Relaxed structures from a DFT study of atomic O adsorbed on Ru(10-11)

They can include metastable forms and reference structures, such as a clean host or a free molecule. Learned potentials proposed many of the starting structures, and made any amorphous part.

A slab (ORu56), relaxed in rev-vdW-DF2 with the first 28 atoms held:
57
Lattice="9.7555 0 0 -4.8777 9.4871 0 0 0 20" pbc="T T F"
Ru 3.493 0 6
Ru 8.371 1.355 6
Ru 3.493 2.711 6
Ru -1.385 4.066 6
Ru 3.493 5.421 6
Ru -1.385 6.777 6
Ru 3.493 8.132 6
Ru 0.866 0 6.343
Ru 5.743 1.355 6.343
Ru 0.866 2.711 6.343
Ru 5.744 4.066 6.343
Ru 0.866 5.421 6.343
Ru 5.744 6.777 6.343
Ru 0.866 8.132 6.343
Ru 7.241 0 8.058
Ru 2.363 1.355 8.058
Ru 7.241 2.711 8.058
Ru 2.363 4.066 8.058
Ru -2.515 5.421 8.058
Ru 2.363 6.777 8.058
Ru -2.515 8.132 8.058
Ru 4.614 0 8.401
Ru -0.264 1.355 8.401
Ru 4.614 2.711 8.401
Ru -0.264 4.066 8.401
Ru 4.614 5.421 8.401
Ru -0.264 6.777 8.401
Ru 4.614 8.132 8.401
Ru 6.105 1.361 10.15
Ru 1.22 0.005 10.15
Ru 1.228 2.721 10.153
Ru 6.098 4.079 10.151
Ru 1.235 5.414 10.155
Ru 6.098 6.784 10.15
Ru 1.235 8.154 10.158
Ru 8.362 0.021 10.465
Ru 3.47 1.364 10.489
Ru 8.345 2.713 10.488
Ru 3.486 4.056 10.467
Ru -1.381 5.437 10.491
Ru 3.468 6.781 10.47
Ru -1.384 8.128 10.49
Ru 4.984 0.046 12.142
Ru 0.141 1.355 12.139
Ru 5.02 2.726 12.143
Ru 0.108 4.03 12.139
Ru 4.993 5.425 12.138
Ru 4.997 8.144 12.138
Ru 0.142 6.784 12.187
Ru 7.223 1.34 12.423
Ru 2.348 2.736 12.429
Ru 7.223 4.086 12.424
Ru -2.543 6.784 12.412
Ru -2.535 9.483 12.425
Ru 2.338 5.426 12.493
Ru 2.343 8.137 12.497
O 1.474 6.787 13.706

A slab (ORu56), relaxed in rev-vdW-DF2 with the first 28 atoms held:
57
Lattice="9.7555 0 0 -4.8777 9.4871 0 0 0 20" pbc="T T F"
Ru 3.493 0 6
Ru 8.371 1.355 6
Ru 3.493 2.711 6
Ru -1.385 4.066 6
Ru 3.493 5.421 6
Ru -1.385 6.777 6
Ru 3.493 8.132 6
Ru 0.866 0 6.343
Ru 5.743 1.355 6.343
Ru 0.866 2.711 6.343
Ru 5.744 4.066 6.343
Ru 0.866 5.421 6.343
Ru 5.744 6.777 6.343
Ru 0.866 8.132 6.343
Ru 7.241 0 8.058
Ru 2.363 1.355 8.058
Ru 7.241 2.711 8.058
Ru 2.363 4.066 8.058
Ru -2.515 5.421 8.058
Ru 2.363 6.777 8.058
Ru -2.515 8.132 8.058
Ru 4.614 0 8.401
Ru -0.264 1.355 8.401
Ru 4.614 2.711 8.401
Ru -0.264 4.066 8.401
Ru 4.614 5.421 8.401
Ru -0.264 6.777 8.401
Ru 4.614 8.132 8.401
Ru 1.237 0.006 10.155
Ru 6.11 1.366 10.154
Ru 1.215 2.711 10.156
Ru 6.092 4.073 10.154
Ru 1.218 5.429 10.154
Ru 6.097 6.793 10.154
Ru 1.233 8.134 10.154
Ru 8.355 0.004 10.44
Ru 3.48 1.372 10.48
Ru 8.346 2.719 10.489
Ru 3.468 4.072 10.489
Ru -1.411 5.428 10.492
Ru 3.471 6.778 10.488
Ru -1.399 8.127 10.481
Ru 4.996 0.003 12.121
Ru 5.016 2.706 12.149
Ru 0.127 4.08 12.145
Ru 5.007 5.422 12.144
Ru 0.142 6.792 12.147
Ru 0.128 1.348 12.184
Ru 5.007 8.16 12.187
Ru 2.39 0.011 12.434
Ru 2.33 2.713 12.428
Ru 7.21 4.073 12.423
Ru 2.335 5.421 12.426
Ru -2.547 6.792 12.426
Ru 7.251 1.394 12.47
Ru 2.372 8.101 12.473
O 3.653 9.478 13.338

A slab (ORu56), relaxed in rev-vdW-DF2 with the first 28 atoms held:
57
Lattice="9.7555 0 0 -4.8777 9.4871 0 0 0 20" pbc="T T F"
Ru 3.493 0 6
Ru 8.371 1.355 6
Ru 3.493 2.711 6
Ru -1.385 4.066 6
Ru 3.493 5.421 6
Ru -1.385 6.777 6
Ru 3.493 8.132 6
Ru 0.866 0 6.343
Ru 5.743 1.355 6.343
Ru 0.866 2.711 6.343
Ru 5.744 4.066 6.343
Ru 0.866 5.421 6.343
Ru 5.744 6.777 6.343
Ru 0.866 8.132 6.343
Ru 7.241 0 8.058
Ru 2.363 1.355 8.058
Ru 7.241 2.711 8.058
Ru 2.363 4.066 8.058
Ru -2.515 5.421 8.058
Ru 2.363 6.777 8.058
Ru -2.515 8.132 8.058
Ru 4.614 0 8.401
Ru -0.264 1.355 8.401
Ru 4.614 2.711 8.401
Ru -0.264 4.066 8.401
Ru 4.614 5.421 8.401
Ru -0.264 6.777 8.401
Ru 4.614 8.132 8.401
Ru 1.213 0.004 10.148
Ru 6.092 1.366 10.148
Ru 1.231 5.429 10.129
Ru 1.219 2.725 10.161
Ru 6.105 4.071 10.152
Ru 6.104 6.785 10.152
Ru 1.22 8.136 10.159
Ru 8.354 0.009 10.492
Ru 3.475 1.358 10.49
Ru -1.398 2.719 10.489
Ru 3.464 4.073 10.482
Ru -1.397 5.427 10.496
Ru 3.461 6.78 10.484
Ru -1.399 8.133 10.486
Ru 0.132 1.37 12.147
Ru 5.002 2.716 12.146
Ru 5.002 5.423 12.137
Ru 5.002 8.133 12.149
Ru 0.129 9.486 12.145
Ru 0.127 4.064 12.202
Ru 0.126 6.798 12.2
Ru 7.211 1.373 12.425
Ru 2.376 2.657 12.428
Ru 7.199 4.066 12.428
Ru -2.555 6.784 12.423
Ru 2.374 8.203 12.43
Ru -2.544 9.479 12.425
Ru 2.404 5.428 12.457
O 0.76 5.429 13.566

A slab (ORu56), relaxed in rev-vdW-DF2 with the first 28 atoms held:
57
Lattice="9.7555 0 0 -4.8777 9.4871 0 0 0 20" pbc="T T F"
Ru 3.493 0 6
Ru 8.371 1.355 6
Ru 3.493 2.711 6
Ru -1.385 4.066 6
Ru 3.493 5.421 6
Ru -1.385 6.777 6
Ru 3.493 8.132 6
Ru 0.866 0 6.343
Ru 5.743 1.355 6.343
Ru 0.866 2.711 6.343
Ru 5.744 4.066 6.343
Ru 0.866 5.421 6.343
Ru 5.744 6.777 6.343
Ru 0.866 8.132 6.343
Ru 7.241 0 8.058
Ru 2.363 1.355 8.058
Ru 7.241 2.711 8.058
Ru 2.363 4.066 8.058
Ru -2.515 5.421 8.058
Ru 2.363 6.777 8.058
Ru -2.515 8.132 8.058
Ru 4.614 0 8.401
Ru -0.264 1.355 8.401
Ru 4.614 2.711 8.401
Ru -0.264 4.066 8.401
Ru 4.614 5.421 8.401
Ru -0.264 6.777 8.401
Ru 4.614 8.132 8.401
Ru 6.105 1.362 10.126
Ru 6.107 4.067 10.146
Ru 1.23 8.149 10.148
Ru 1.228 0.018 10.153
Ru 1.224 2.705 10.159
Ru 1.215 5.426 10.156
Ru 6.094 6.788 10.155
Ru 8.351 0.006 10.485
Ru 3.48 1.361 10.483
Ru 8.353 2.714 10.492
Ru 3.474 4.075 10.481
Ru -1.405 5.425 10.484
Ru 3.473 6.783 10.481
Ru -1.4 8.133 10.48
Ru 5.022 0.012 12.146
Ru 5.021 2.713 12.145
Ru 0.144 4.094 12.134
Ru 5.007 5.43 12.14
Ru 0.127 6.784 12.138
Ru 5.017 8.117 12.132
Ru 0.203 1.358 12.285
Ru 2.377 2.733 12.431
Ru 7.205 4.11 12.427
Ru 2.354 5.431 12.419
Ru -2.526 6.786 12.421
Ru 2.333 8.107 12.423
Ru -2.503 9.477 12.43
Ru 7.175 1.365 12.529
O 8.682 1.436 13.685
